Relaxed structures: YScO3/SrZrO3 on BiScO3(001)

Each layer is strained to the substrate's lattice, and an alloy is one ordered cell. In a superlattice, the layers' middles were held while the interfaces relaxed.

A superlattice of the two layers (O72Sc13Sr11Y13Zr11), relaxed in r2SCAN:
120
Lattice="5.697 0 0 0 5.697 0 0 0 48.1134" pbc="T T T"
Sc 2.898 2.857 0.032
Zr 5.642 5.695 0.038
O 3.897 1.023 0.294
O 4.668 3.88 0.298
O 0.38 0.097 2.084
Sr 5.69 2.672 2.129
O 2.469 2.952 2.094
Sr 2.859 5.5 2.124
O 4.005 1.146 3.889
O 4.544 4 3.894
Zr 2.844 2.839 4.154
Zr 5.694 5.69 4.191
O 1.156 1.682 4.47
O 1.686 4.534 4.47
Sr 2.822 0.168 6.258
O 3.219 2.754 6.259
Sr 0.02 3.011 6.259
O 5.322 5.606 6.26
O 1.153 1.696 8.051
O 1.695 4.544 8.051
Zr 0 0 8.339
Zr 2.849 2.849 8.339
O 4.002 1.153 8.627
O 4.544 4.001 8.627
O 0.371 0.091 10.424
Sr 5.674 2.682 10.424
O 2.478 2.939 10.424
Sr 2.872 5.53 10.424
O 4.002 1.153 12.221
O 4.544 4.001 12.221
Zr 0 0 12.509
Zr 2.849 2.849 12.509
O 1.153 1.696 12.797
O 1.695 4.544 12.797
Sr 2.825 0.167 14.594
O 3.219 2.758 14.594
Sr 0.023 3.015 14.594
O 5.326 5.606 14.594
O 1.162 1.692 16.388
O 1.693 4.543 16.369
Zr 2.844 2.855 16.68
Zr 0.009 5.692 16.682
O 4.023 1.177 16.983
O 4.534 4.016 16.966
Sr 5.666 2.654 18.723
Sr 2.888 5.544 18.749
O 0.413 0.078 18.765
O 2.44 2.983 18.769
O 4.061 1.197 20.454
O 4.595 3.997 20.476
Zr 5.682 0.012 20.861
Zr 2.891 2.89 20.854
O 1.247 1.642 21.207
O 1.783 4.619 21.33
O 3.363 2.562 22.834
O 5.022 5.569 22.843
Sr 0.061 3.066 22.93
Y 2.785 0.334 22.964
O 1.279 1.603 24.387
O 1.855 4.629 24.41
Sc 2.858 2.841 24.874
Sc 0.064 5.669 24.87
O 4.044 1.119 25.331
O 4.626 3.943 25.364
Y 2.932 5.387 26.747
O 0.747 0.314 26.813
Y 5.627 2.514 26.827
O 2.116 3.181 26.797
O 3.943 1.08 28.219
O 4.604 3.921 28.253
Sc 2.837 2.85 28.736
Sc 0.008 5.685 28.739
O 1.074 1.771 29.225
O 1.75 4.604 29.256
Y 2.799 0.307 30.681
O 3.572 2.506 30.675
Y 0.046 3.159 30.678
O 4.965 5.36 30.68
O 1.081 1.777 32.131
O 1.768 4.625 32.131
Sc 0 0 32.618
Sc 2.849 2.849 32.618
O 3.929 1.072 33.105
O 4.616 3.92 33.105
O 0.726 0.335 34.555
Y 5.65 2.536 34.555
O 2.122 3.184 34.555
Y 2.895 5.384 34.555
O 3.929 1.072 36.005
O 4.616 3.92 36.005
Sc 0 0 36.492
Sc 2.849 2.849 36.492
O 1.081 1.777 36.979
O 1.768 4.625 36.979
Y 2.802 0.313 38.429
O 3.575 2.513 38.429
Y 0.047 3.161 38.429
O 4.971 5.362 38.429
O 1.081 1.777 39.877
O 1.764 4.623 39.873
Sc 0.006 0.002 40.362
Sc 2.842 2.851 40.366
O 3.936 1.079 40.851
O 4.607 3.93 40.858
O 0.744 0.341 42.298
Y 5.636 2.535 42.296
O 2.113 3.189 42.303
Y 2.915 5.385 42.301
O 3.958 1.091 43.731
O 4.618 3.931 43.747
Sc 2.849 2.853 44.24
Sc 0.018 5.693 44.221
O 1.769 4.623 44.744
O 1.104 1.758 44.759
Y 2.781 0.336 46.206
O 3.566 2.528 46.162
Y 0.047 3.148 46.195
O 4.986 5.382 46.159
O 1.139 1.671 47.633
O 1.689 4.543 47.636
